Relaxed point defects in LaBi5O9 (Cm)

Each is one defect in a periodic cell, named by the atoms that it adds and removes. Nearby atoms may have rearranged, and its site needn't be the most stable one. Unless it was free, the lattice is the bulk crystal's, which may come from another functional.

Pb in place of one Bi atom (Bi19La4O36Pb, charge -1), loosely relaxed in r2SCAN+rVV10:
60
Lattice="0.9937 -7.9224 -6.7731 -0.9937 -7.9224 6.7731 -8.2428 -1.9806 -6.8242" pbc="T T T"
O -6.822 -9.946 -11.14
O -5.059 -8.082 -9.904
O -7.339 -11.882 -7.891
O -7.208 -7.952 -7.921
O -7.184 -3.984 -7.731
Bi -5.141 -7.829 -7.573
Bi -5.264 -11.898 -7.458
O -1.805 -7.75 -6.817
La 0.877 -7.915 -6.728
O -5.821 -13.745 -6.442
O -5.851 -10.071 -6.356
Bi -2.3 -9.89 -6.3
O -5.867 -6.262 -6.231
Bi -2.283 -5.837 -6.05
O -0.238 -9.922 -5.921
O -7.849 -5.829 -4.37
O -7.757 -13.965 -4.268
O -7.797 -9.828 -4.262
Bi -5.767 -5.901 -4.064
Bi -5.709 -2.028 -4.137
Bi -5.704 -13.894 -3.963
Bi -5.718 -9.85 -3.962
O -2.153 -6.106 -3.879
O -2.101 -9.945 -3.756
O -2.168 -13.656 -3.747
Bi 0.253 -9.918 -3.373
Bi 0.235 -5.985 -3.35
O -6.271 -11.845 -3.141
O -6.223 -7.774 -3.09
O -6.234 -3.985 -2.928
Bi -2.763 -11.808 -2.75
Bi -2.863 -7.884 -2.677
Bi -2.946 -15.701 -2.586
O -0.669 -11.841 -2.381
Bi -2.96 -4.155 -2.415
O -0.786 -7.854 -2.287
O -0.87 -4.213 -2.254
O -3.2 -1.927 -1.769
O -5.353 -13.868 -1.72
O -5.144 -9.877 -1.681
O -3.801 -6.056 -1.652
O -8.268 -7.955 -1.164
Bi -6.061 -11.865 -0.892
Bi -6.159 -8.014 -0.81
O -2.644 -11.969 -0.571
O -2.777 -8.215 -0.445
O -2.857 -4.083 -0.18
La -0.071 -11.887 0.038
La -0.101 -4.013 0.037
La -0.058 -7.973 0.066
O -6.866 -9.666 0.482
Bi -3.358 -6.162 0.631
Bi -3.339 -9.921 0.662
O -1.26 -6.08 0.889
O -1.179 -13.769 1.008
O -1.259 -9.972 1.038
O -4.003 -8.472 2.138
Bi -0.793 -5.959 3.435
Pb -0.634 -9.907 3.47
O -1.843 -7.782 4.452

Pb in place of one Bi atom (Bi19La4O36Pb, charge +1), loosely relaxed in r2SCAN+rVV10:
60
Lattice="0.9937 -7.9224 -6.7731 -0.9937 -7.9224 6.7731 -8.2428 -1.9806 -6.8242" pbc="T T T"
O -6.935 -9.815 -11.136
Bi -4.838 -9.881 -10.887
O -5.332 -7.964 -9.723
O -2.794 -9.917 -8.406
O -7.309 -11.914 -7.943
O -7.386 -7.906 -7.89
Bi -5.207 -12.001 -7.617
Bi -5.301 -7.903 -7.487
O -1.8 -7.943 -6.952
La 0.877 -7.915 -6.794
O -5.859 -5.981 -6.492
O -5.85 -9.772 -6.425
O -5.901 -13.656 -6.286
Bi -2.31 -9.972 -6.22
Bi -2.305 -5.877 -6.214
O -0.202 -9.946 -5.909
O -7.855 -5.962 -4.29
O -7.888 -13.634 -4.236
O -7.795 -10.199 -4.156
Bi -5.787 -13.933 -4.118
O -2.379 -13.577 -4.042
Bi -5.753 -5.927 -3.98
Bi -5.691 -9.94 -3.941
O -2.11 -9.743 -3.705
O -2.114 -5.977 -3.558
Bi 0.181 -9.854 -3.39
Bi 0.205 -5.966 -3.338
O -6.407 -7.93 -3.18
O -6.246 -3.851 -3.151
O -5.71 -12.043 -3.149
Bi -2.758 -7.903 -2.701
Bi -2.889 -11.972 -2.617
Bi -2.886 -3.821 -2.634
Bi -2.997 -15.881 -2.491
O -0.653 -7.9 -2.353
O -0.753 -11.979 -2.333
O -0.784 -3.712 -2.342
O -5.299 -5.955 -1.771
O -5.235 -9.85 -1.722
O -3.579 -13.815 -1.606
O -8.181 -11.808 -1.423
O -8.242 -7.906 -1.098
Bi -6.127 -11.766 -0.86
Bi -6.11 -7.899 -0.922
O -2.625 -8.034 -0.469
O -2.72 -4.126 -0.357
O -2.728 -11.687 -0.212
La -0.115 -11.849 0.047
La -0.042 -3.957 0.017
La -0.022 -7.939 0.056
O -6.965 -10.228 0.498
Bi -3.22 -5.998 0.631
Bi -3.309 -9.83 0.694
O -1.218 -13.824 0.904
O -1.147 -6.001 1.024
O -1.212 -9.82 1.134
O -3.177 -9.971 2.896
Pb -0.853 -9.878 3.377
Bi -0.658 -5.843 3.443
O -1.86 -8.037 4.387

Pb in place of one Bi atom (Bi19La4O36Pb, charge +3), loosely relaxed in r2SCAN+rVV10:
60
Lattice="0.9937 -7.9224 -6.7731 -0.9937 -7.9224 6.7731 -8.2428 -1.9806 -6.8242" pbc="T T T"
O -5.685 -11.609 -9.935
O -5.367 -8.208 -9.708
O -3.86 -10.409 -8.187
O -7.233 -4.058 -7.985
O -7.432 -11.942 -7.936
O -7.295 -7.96 -7.762
Bi -5.353 -11.841 -7.724
Bi -5.177 -7.907 -7.551
O -1.708 -7.906 -7.293
O -5.816 -13.478 -6.372
O -5.904 -10.334 -6.3
O -5.814 -5.938 -6.332
Bi -2.217 -9.879 -6.192
Bi -2.245 -6.05 -5.964
O -0.11 -9.779 -5.823
O -0.16 -6.084 -5.733
O -6.402 -16.805 -5.6
O -7.834 -9.789 -4.311
O -7.857 -14.014 -4.23
O -7.853 -5.949 -4.219
Bi -5.77 -9.973 -4.128
Bi -5.762 -14.076 -3.963
Bi -5.764 -5.795 -3.964
O -2.473 -10.022 -3.913
O -2.219 -13.968 -3.784
O -2.135 -5.856 -3.758
Pb -5.296 -2.03 -3.825
Bi 0.179 -10.027 -3.28
Bi 0.247 -5.907 -3.253
O -6.09 -11.949 -3.216
O -5.98 -7.826 -3.06
Bi -2.746 -15.864 -2.691
Bi -2.954 -11.791 -2.552
Bi -2.933 -8.11 -2.586
Bi -2.8 -4.008 -2.545
O -0.878 -11.773 -2.286
O -0.856 -8.076 -2.294
O -0.652 -4.098 -2.329
O -5.288 -13.998 -1.75
O -5.172 -5.555 -1.672
O -3.663 -9.937 -1.556
O -8.236 -7.696 -1.216
Bi -6.138 -12.176 -0.88
Bi -6.177 -7.553 -0.81
O -2.603 -3.924 -0.302
La -9.219 -9.883 -0.161
O -2.899 -7.791 -0.235
O -2.866 -12.049 -0.147
La -0.149 -11.916 0.119
La -0.184 -7.929 0.056
La -0.047 -3.955 0.109
O -6.758 -9.8 0.16
Bi -3.37 -9.918 0.595
Bi -3.302 -5.87 0.759
O -1.293 -9.915 0.96
O -1.222 -5.914 1.018
O -3.092 -9.988 3.401
Bi -0.744 -9.971 3.438
Bi -0.727 -5.943 3.375
O -1.651 -7.906 4.366

Pb in place of one Bi atom (Bi19La4O36Pb, charge +2, atomic moments summing to 0.9 μB), loosely relaxed in r2SCAN+rVV10:
60
Lattice="0.9937 -7.9224 -6.7731 -0.9937 -7.9224 6.7731 -8.2428 -1.9806 -6.8242" pbc="T T T"
O -5.611 -11.622 -9.911
O -5.412 -8.215 -9.722
O -3.706 -10.167 -8.266
O -7.242 -4.065 -8.004
O -7.374 -11.925 -7.901
O -7.307 -7.945 -7.78
Bi -5.238 -11.832 -7.659
Bi -5.172 -7.935 -7.561
O -1.69 -7.898 -7.282
O -5.861 -13.674 -6.379
O -5.833 -5.921 -6.351
O -5.893 -10.13 -6.268
Bi -2.237 -9.858 -6.201
Bi -2.25 -6.043 -5.973
O -0.125 -9.788 -5.833
O -0.167 -6.076 -5.744
O -6.423 -16.82 -5.617
O -7.87 -9.833 -4.274
O -7.881 -14.023 -4.223
O -7.858 -5.914 -4.202
Bi -5.787 -9.953 -4.102
Bi -5.774 -14.107 -3.975
Bi -5.752 -5.791 -3.955
O -2.489 -9.981 -3.892
O -2.229 -13.969 -3.774
O -2.163 -5.842 -3.769
Pb -5.28 -2.019 -3.834
O -6.123 -11.998 -3.25
Bi 0.242 -10.01 -3.232
Bi 0.232 -5.899 -3.24
O -6.06 -7.835 -3.14
Bi -2.775 -15.878 -2.678
Bi -2.947 -11.761 -2.563
Bi -2.943 -8.096 -2.564
Bi -2.82 -3.985 -2.542
O -0.866 -11.737 -2.288
O -0.872 -8.063 -2.261
O -0.684 -4.101 -2.308
O -5.226 -14.011 -1.747
O -5.109 -5.699 -1.703
O -3.683 -9.929 -1.542
O -8.256 -7.746 -1.243
Bi -6.136 -12.202 -0.906
Bi -6.185 -7.58 -0.821
O -2.645 -3.922 -0.294
O -2.865 -12.047 -0.163
O -2.899 -7.806 -0.199
La -0.121 -11.921 0.11
La -0.157 -7.932 0.062
La -0.053 -3.947 0.116
O -6.8 -9.871 0.186
Bi -3.362 -9.928 0.608
Bi -3.306 -5.879 0.77
O -1.28 -9.925 0.944
O -1.222 -5.913 1.002
O -3.095 -9.987 3.373
Bi -0.738 -9.962 3.431
Bi -0.724 -5.956 3.379
O -1.672 -7.91 4.362
La -0.989 -7.913 6.661

Pb in place of one Bi atom (Bi19La4O36Pb, atomic moments summing to 0.9 μB), loosely relaxed in r2SCAN+rVV10:
60
Lattice="0.9937 -7.9224 -6.7731 -0.9937 -7.9224 6.7731 -8.2428 -1.9806 -6.8242" pbc="T T T"
O -6.845 -9.844 -11.155
Bi -4.719 -9.846 -10.843
O -5.238 -7.953 -9.797
O -2.66 -9.828 -8.568
O -7.322 -11.892 -7.853
O -7.328 -7.95 -7.877
O -7.2 -3.951 -7.775
Bi -5.254 -11.895 -7.497
Bi -5.253 -7.951 -7.522
O -1.703 -7.813 -6.912
La 0.864 -7.932 -6.739
O -5.782 -9.913 -6.495
O -5.769 -13.795 -6.392
O -5.811 -6.146 -6.353
Bi -2.312 -9.896 -6.298
Bi -2.314 -5.85 -6.204
O -0.236 -9.928 -5.864
O -7.859 -5.932 -4.386
O -7.752 -13.944 -4.327
O -7.713 -10 -4.238
Bi -5.64 -13.977 -4.075
Bi -5.789 -5.934 -4.115
Bi -5.643 -9.946 -3.899
O -2.194 -6.126 -3.83
O -2.12 -9.971 -3.725
O -2.083 -13.811 -3.588
Bi -8.709 -11.944 -3.388
Bi 0.129 -9.918 -3.401
Bi 0.195 -5.991 -3.408
O -6.096 -7.869 -3.13
O -6.247 -12.017 -3.023
O -6.104 -3.989 -2.941
Bi -2.806 -11.935 -2.664
Bi -2.982 -15.69 -2.573
Bi -2.865 -7.876 -2.618
Bi -2.981 -4.144 -2.481
O -0.664 -11.894 -2.397
O -0.847 -3.961 -2.391
O -0.765 -7.924 -2.29
O -4.198 -13.988 -1.731
O -5.205 -9.945 -1.7
O -3.825 -6.018 -1.611
O -8.252 -8.002 -1.127
Bi -6.094 -11.774 -0.773
Bi -6.147 -8.068 -0.794
O -2.625 -11.838 -0.49
O -2.757 -8.136 -0.305
O -2.759 -4.024 -0.262
La -0.071 -11.884 0.048
La -0.13 -4.002 0
La -0.104 -7.981 0.085
O -6.797 -9.887 0.448
Bi -3.368 -6.153 0.612
Pb -3.341 -9.947 0.865
O -1.208 -13.778 0.964
O -1.249 -6.045 0.98
O -1.15 -9.937 1.235
O -4.745 -8.087 2.138
Bi -0.807 -5.959 3.4
O -1.82 -8.075 4.31

One interstitial H atom (Bi20HLa4O36, charge +1), loosely relaxed in r2SCAN+rVV10:
61
Lattice="0.9937 -7.9224 -6.7731 -0.9937 -7.9224 6.7731 -8.2428 -1.9806 -6.8242" pbc="T T T"
La -7.243 -9.91 -13.576
O -6.777 -9.908 -11.074
Bi -4.676 -9.898 -10.614
O -5.39 -7.956 -9.846
O -4.01 -9.889 -8.471
O -7.221 -4.006 -7.961
O -7.208 -11.836 -7.892
O -7.235 -7.963 -7.883
Bi -5.078 -11.853 -7.576
Bi -5.094 -7.962 -7.583
O -1.701 -7.95 -7.177
O -5.873 -13.877 -6.404
O -5.84 -5.89 -6.406
O -5.857 -9.885 -6.203
Bi -2.235 -9.903 -6.179
Bi -2.24 -5.997 -6.038
O -0.165 -9.89 -5.824
O -7.834 -13.939 -4.288
O -7.895 -9.86 -4.266
O -7.796 -5.925 -4.261
Bi -5.798 -9.904 -4.065
Bi -5.714 -13.942 -3.998
O -2.449 -9.878 -3.957
Bi -5.691 -5.888 -3.972
O -2.188 -13.999 -3.786
O -2.266 -5.787 -3.843
Bi 0.429 -9.88 -3.315
Bi 0.377 -5.949 -3.338
O -6.287 -11.954 -3.194
O -6.214 -7.889 -3.154
O -6.361 -3.926 -3.072
Bi -2.776 -15.873 -2.647
Bi -2.876 -11.715 -2.597
Bi -2.873 -8.051 -2.591
Bi -2.778 -3.954 -2.643
O -0.818 -11.742 -2.312
O -0.811 -8.029 -2.313
O -0.707 -3.986 -2.322
O -5.031 -13.939 -1.77
O -5.045 -5.857 -1.744
O -3.651 -9.89 -1.597
O -8.229 -7.86 -1.166
Bi -6.089 -12.231 -0.91
Bi -6.115 -7.586 -0.877
O -2.723 -3.974 -0.36
O -2.816 -11.999 -0.236
O -2.794 -7.793 -0.233
La -0.06 -11.885 0.031
La -0.059 -7.905 0.04
La -0.031 -3.965 0.061
H -5.873 -9.94 0.217
O -6.805 -9.867 0.432
Bi -3.253 -9.898 0.574
Bi -3.26 -5.899 0.761
O -1.203 -9.904 0.891
O -1.151 -13.925 0.972
O -1.175 -5.896 1.004
O -3.202 -9.917 3.185
Bi -0.699 -5.949 3.422
Bi -0.692 -9.938 3.466
O -1.692 -7.932 4.446

One interstitial H atom (Bi20HLa4O36, charge -1), loosely relaxed in r2SCAN+rVV10:
61
Lattice="0.9937 -7.9224 -6.7731 -0.9937 -7.9224 6.7731 -8.2428 -1.9806 -6.8242" pbc="T T T"
O -6.847 -9.807 -11.123
Bi -4.734 -9.829 -10.888
O -5.202 -7.904 -9.808
O -2.723 -9.936 -8.409
O -7.207 -11.917 -7.942
O -7.282 -7.92 -7.938
O -7.22 -3.928 -7.877
Bi -5.098 -12.027 -7.624
Bi -5.208 -7.912 -7.503
O -1.765 -7.92 -6.923
La -8.188 -9.915 -6.759
La 0.902 -7.91 -6.747
O -5.754 -9.732 -6.405
O -5.793 -6.103 -6.421
O -5.826 -13.686 -6.294
Bi -2.286 -9.971 -6.223
Bi -2.297 -5.87 -6.238
O -0.193 -9.954 -5.866
O -7.815 -13.893 -4.344
O -7.777 -5.93 -4.263
O -7.739 -9.987 -4.239
Bi -5.713 -13.908 -4.1
Bi -5.678 -5.914 -3.964
Bi -5.654 -9.961 -3.927
O -2.086 -13.756 -3.846
O -2.1 -9.783 -3.661
O -2.128 -6.091 -3.687
Bi 0.237 -9.891 -3.356
Bi 0.232 -5.955 -3.362
O -6.201 -7.937 -3.2
O -6.172 -3.838 -3.118
O -6.175 -12.021 -3.036
Bi -2.728 -7.929 -2.67
Bi -2.923 -15.846 -2.568
Bi -2.829 -12.009 -2.613
Bi -2.838 -3.847 -2.581
O -0.716 -11.909 -2.36
O -0.644 -7.933 -2.295
O -0.744 -3.917 -2.282
O -3.724 -13.843 -1.652
O -5.158 -9.915 -1.706
O -5.164 -5.932 -1.737
O -8.194 -7.918 -1.105
Bi -6.049 -7.925 -0.877
Bi -6.116 -11.739 -0.793
O -2.681 -11.728 -0.358
O -2.63 -7.919 -0.381
O -2.7 -4.123 -0.298
La -0.051 -11.858 0.025
La -0.015 -3.982 0.054
O -6.853 -10.026 0.476
Bi -3.252 -9.807 0.715
Bi -3.235 -6.048 0.741
O -1.206 -13.798 0.879
O -1.136 -9.835 1.002
O -1.108 -6.016 1.027
H -4.739 -7.946 1.656
O -3.109 -10.062 2.895
Bi -0.706 -9.923 3.426
Bi -0.658 -5.939 3.417
O -1.782 -7.95 4.435

One interstitial H atom (Bi20HLa4O36, atomic moments summing to 0.7 μB), loosely relaxed in r2SCAN+rVV10:
61
Lattice="0.9937 -7.9224 -6.7731 -0.9937 -7.9224 6.7731 -8.2428 -1.9806 -6.8242" pbc="T T T"
O -6.849 -9.837 -11.111
Bi -4.748 -9.848 -10.883
O -5.206 -7.909 -9.801
O -2.667 -9.936 -8.397
O -7.194 -11.909 -7.94
O -7.283 -7.91 -7.919
O -7.214 -3.932 -7.888
Bi -5.098 -12.041 -7.608
Bi -5.213 -7.902 -7.491
O -1.785 -7.921 -6.931
La -8.185 -9.915 -6.766
La 0.905 -7.917 -6.741
O -5.729 -9.724 -6.373
O -5.775 -6.083 -6.385
O -5.834 -13.673 -6.273
Bi -2.288 -9.977 -6.205
Bi -2.289 -5.867 -6.21
O -0.197 -9.949 -5.864
O -7.823 -13.85 -4.309
O -7.785 -5.948 -4.265
O -7.745 -9.999 -4.249
Bi -5.729 -13.887 -4.079
Bi -5.692 -5.95 -3.969
O -2.095 -13.713 -3.878
Bi -5.668 -9.938 -3.941
O -2.105 -6.066 -3.675
O -2.083 -9.805 -3.645
Bi 0.233 -9.887 -3.353
Bi 0.241 -5.956 -3.347
O -6.228 -7.949 -3.172
O -6.112 -3.863 -3.113
O -6.127 -11.996 -3.02
Bi -2.72 -7.925 -2.681
Bi -2.823 -11.999 -2.616
Bi -2.836 -3.868 -2.599
Bi -2.941 -15.845 -2.49
O -0.717 -11.933 -2.322
O -0.625 -7.932 -2.326
O -0.75 -3.91 -2.266
O -5.114 -9.859 -1.652
O -5.158 -5.995 -1.68
O -3.684 -13.844 -1.633
O -8.163 -7.918 -1.06
Bi -6.043 -7.938 -0.857
Bi -6.118 -11.735 -0.78
O -2.581 -7.902 -0.425
O -2.702 -11.714 -0.324
O -2.713 -4.141 -0.266
La -0.041 -11.854 0.042
La -0.01 -3.97 0.059
O -6.861 -10.034 0.475
Bi -3.228 -9.822 0.672
Bi -3.211 -6.035 0.716
O -1.199 -13.803 0.878
O -1.128 -9.831 0.989
O -1.096 -6.014 1.048
H -4.99 -7.922 1.164
O -3.14 -10.128 2.838
Bi -0.727 -9.926 3.424
Bi -0.677 -5.93 3.407
O -1.817 -7.949 4.45

One interstitial H atom (Bi20HLa4O36, charge +1), loosely relaxed in HSE06:
61
Lattice="0.9937 -7.9224 -6.7731 -0.9937 -7.9224 6.7731 -8.2428 -1.9806 -6.8242" pbc="T T T"
La -7.235 -9.912 -13.571
O -6.793 -9.913 -11.054
Bi -4.708 -9.902 -10.598
O -5.411 -7.954 -9.874
O -4.146 -9.89 -8.479
O -7.225 -3.996 -7.978
O -7.192 -11.835 -7.895
O -7.226 -7.957 -7.895
Bi -5.088 -11.86 -7.586
Bi -5.109 -7.961 -7.603
O -1.676 -7.974 -7.196
O -5.901 -13.903 -6.419
O -5.864 -5.847 -6.419
O -5.887 -9.876 -6.176
Bi -2.203 -9.905 -6.175
Bi -2.21 -5.994 -6.029
O -0.15 -9.89 -5.823
O -7.836 -13.953 -4.288
O -7.789 -5.927 -4.258
O -7.895 -9.85 -4.248
Bi -5.805 -9.909 -4.068
Bi -5.728 -13.931 -3.988
O -2.474 -9.882 -3.961
Bi -5.7 -5.898 -3.964
O -2.237 -5.731 -3.868
O -2.162 -14.035 -3.809
Bi 0.471 -9.881 -3.301
Bi 0.408 -5.93 -3.344
O -6.326 -11.953 -3.217
O -6.206 -7.9 -3.174
O -6.385 -3.932 -3.089
Bi -2.744 -15.873 -2.652
Bi -2.846 -11.703 -2.582
Bi -2.841 -8.072 -2.575
Bi -2.739 -3.947 -2.649
O -0.816 -11.746 -2.281
O -0.805 -8.046 -2.276
O -0.683 -3.965 -2.318
O -5.152 -13.946 -1.792
O -5.164 -5.852 -1.763
O -3.499 -9.891 -1.569
O -8.23 -7.869 -1.187
Bi -6.115 -12.219 -0.917
Bi -6.143 -7.59 -0.879
O -2.698 -3.957 -0.371
O -2.85 -12.008 -0.216
O -2.827 -7.788 -0.21
La -0.048 -11.884 0.032
La -0.039 -7.904 0.043
La -0.022 -3.965 0.068
H -5.875 -9.937 0.297
O -6.826 -9.878 0.408
Bi -3.23 -9.897 0.58
Bi -3.229 -5.897 0.766
O -1.198 -9.903 0.868
O -1.134 -13.927 0.953
O -1.16 -5.9 0.985
O -3.196 -9.911 3.217
Bi -0.682 -5.974 3.415
Bi -0.661 -9.931 3.481
O -1.673 -7.932 4.442

One interstitial H atom (Bi20HLa4O36, atomic moments summing to 0.7 μB), loosely relaxed in HSE06:
61
Lattice="0.9937 -7.9224 -6.7731 -0.9937 -7.9224 6.7731 -8.2428 -1.9806 -6.8242" pbc="T T T"
O -6.859 -9.826 -11.119
Bi -4.766 -9.835 -10.896
O -5.247 -7.908 -9.802
O -2.497 -9.952 -8.362
O -7.206 -11.889 -7.955
O -7.31 -7.914 -7.926
O -7.212 -3.941 -7.902
Bi -5.13 -12.029 -7.63
Bi -5.254 -7.899 -7.485
O -1.84 -7.921 -6.881
La -8.19 -9.911 -6.754
La 0.905 -7.917 -6.75
O -5.774 -9.678 -6.369
O -5.832 -6.114 -6.394
O -5.86 -13.569 -6.244
Bi -2.257 -9.99 -6.191
Bi -2.254 -5.852 -6.198
O -0.188 -9.94 -5.876
O -7.823 -13.816 -4.308
O -7.735 -10.058 -4.231
O -7.792 -5.967 -4.247
Bi -5.737 -13.901 -4.083
Bi -5.706 -5.945 -3.982
O -2.062 -13.64 -3.903
Bi -5.68 -9.968 -3.946
O -2.065 -6.095 -3.681
O -2.028 -9.786 -3.635
Bi 0.264 -9.857 -3.355
Bi 0.261 -5.968 -3.335
O -6.196 -7.961 -3.246
O -6.131 -3.83 -3.144
O -6.102 -12.058 -2.997
Bi -2.677 -7.93 -2.691
Bi -2.779 -12.006 -2.594
Bi -2.808 -3.873 -2.577
Bi -2.924 -15.847 -2.423
O -0.693 -11.948 -2.299
O -0.591 -7.923 -2.343
O -0.751 -3.92 -2.241
O -5.284 -9.881 -1.688
O -5.354 -5.985 -1.719
O -3.516 -13.834 -1.602
O -8.133 -7.902 -1.048
Bi -6.055 -7.955 -0.898
Bi -6.145 -11.738 -0.776
O -2.543 -7.897 -0.461
O -2.689 -11.68 -0.301
O -2.718 -4.174 -0.221
La -0.034 -11.838 0.053
La -0.019 -3.971 0.057
O -6.892 -10.064 0.49
Bi -3.192 -9.828 0.676
Bi -3.171 -6.04 0.73
O -1.184 -13.798 0.85
O -1.122 -9.821 1.003
H -5.15 -7.894 1.055
O -1.078 -6.027 1.073
O -3.153 -10.236 2.797
Bi -0.711 -9.952 3.42
Bi -0.675 -5.886 3.398
O -1.835 -7.949 4.488

One interstitial H atom (Bi20HLa4O36, charge -1), loosely relaxed in HSE06:
61
Lattice="0.9937 -7.9224 -6.7731 -0.9937 -7.9224 6.7731 -8.2428 -1.9806 -6.8242" pbc="T T T"
O -6.865 -9.801 -11.134
Bi -4.765 -9.82 -10.895
O -5.249 -7.895 -9.821
O -2.573 -9.932 -8.386
O -7.314 -7.923 -7.956
O -7.226 -11.9 -7.948
O -7.233 -3.93 -7.879
Bi -5.145 -12.031 -7.643
Bi -5.258 -7.906 -7.491
O -1.783 -7.924 -6.873
La -8.207 -9.907 -6.755
La 0.894 -7.909 -6.759
O -5.808 -9.678 -6.391
O -5.854 -6.134 -6.425
O -5.848 -13.619 -6.269
Bi -2.264 -9.974 -6.213
Bi -2.264 -5.869 -6.232
O -0.188 -9.95 -5.869
O -7.831 -13.857 -4.35
O -7.788 -5.951 -4.253
O -7.741 -10.022 -4.227
Bi -5.742 -13.907 -4.098
Bi -5.708 -5.904 -3.975
O -2.05 -13.696 -3.859
Bi -5.684 -9.984 -3.931
O -2.051 -9.763 -3.66
O -2.093 -6.124 -3.701
Bi 0.245 -9.874 -3.361
Bi 0.248 -5.967 -3.352
O -6.141 -7.944 -3.24
O -6.18 -3.797 -3.146
O -6.164 -12.078 -3.018
Bi -2.688 -7.931 -2.689
Bi -2.804 -12.025 -2.579
Bi -2.818 -3.846 -2.553
Bi -2.912 -15.851 -2.547
O -0.699 -11.918 -2.344
O -0.614 -7.932 -2.318
O -0.745 -3.921 -2.26
O -5.371 -5.92 -1.774
O -5.348 -9.929 -1.734
O -3.582 -13.855 -1.631
O -8.165 -7.908 -1.113
Bi -6.068 -7.931 -0.933
Bi -6.162 -11.731 -0.789
O -2.584 -7.914 -0.423
O -2.666 -11.718 -0.343
O -2.705 -4.138 -0.267
La -0.059 -11.844 0.034
La -0.037 -3.987 0.052
O -6.876 -10.041 0.497
Bi -3.239 -9.786 0.721
O -1.19 -13.797 0.847
Bi -3.219 -6.076 0.75
O -1.141 -9.82 1.017
O -1.107 -6.028 1.05
H -4.46 -7.96 1.689
O -3.103 -10.154 2.868
Bi -0.708 -9.944 3.413
Bi -0.678 -5.907 3.406
O -1.805 -7.948 4.448
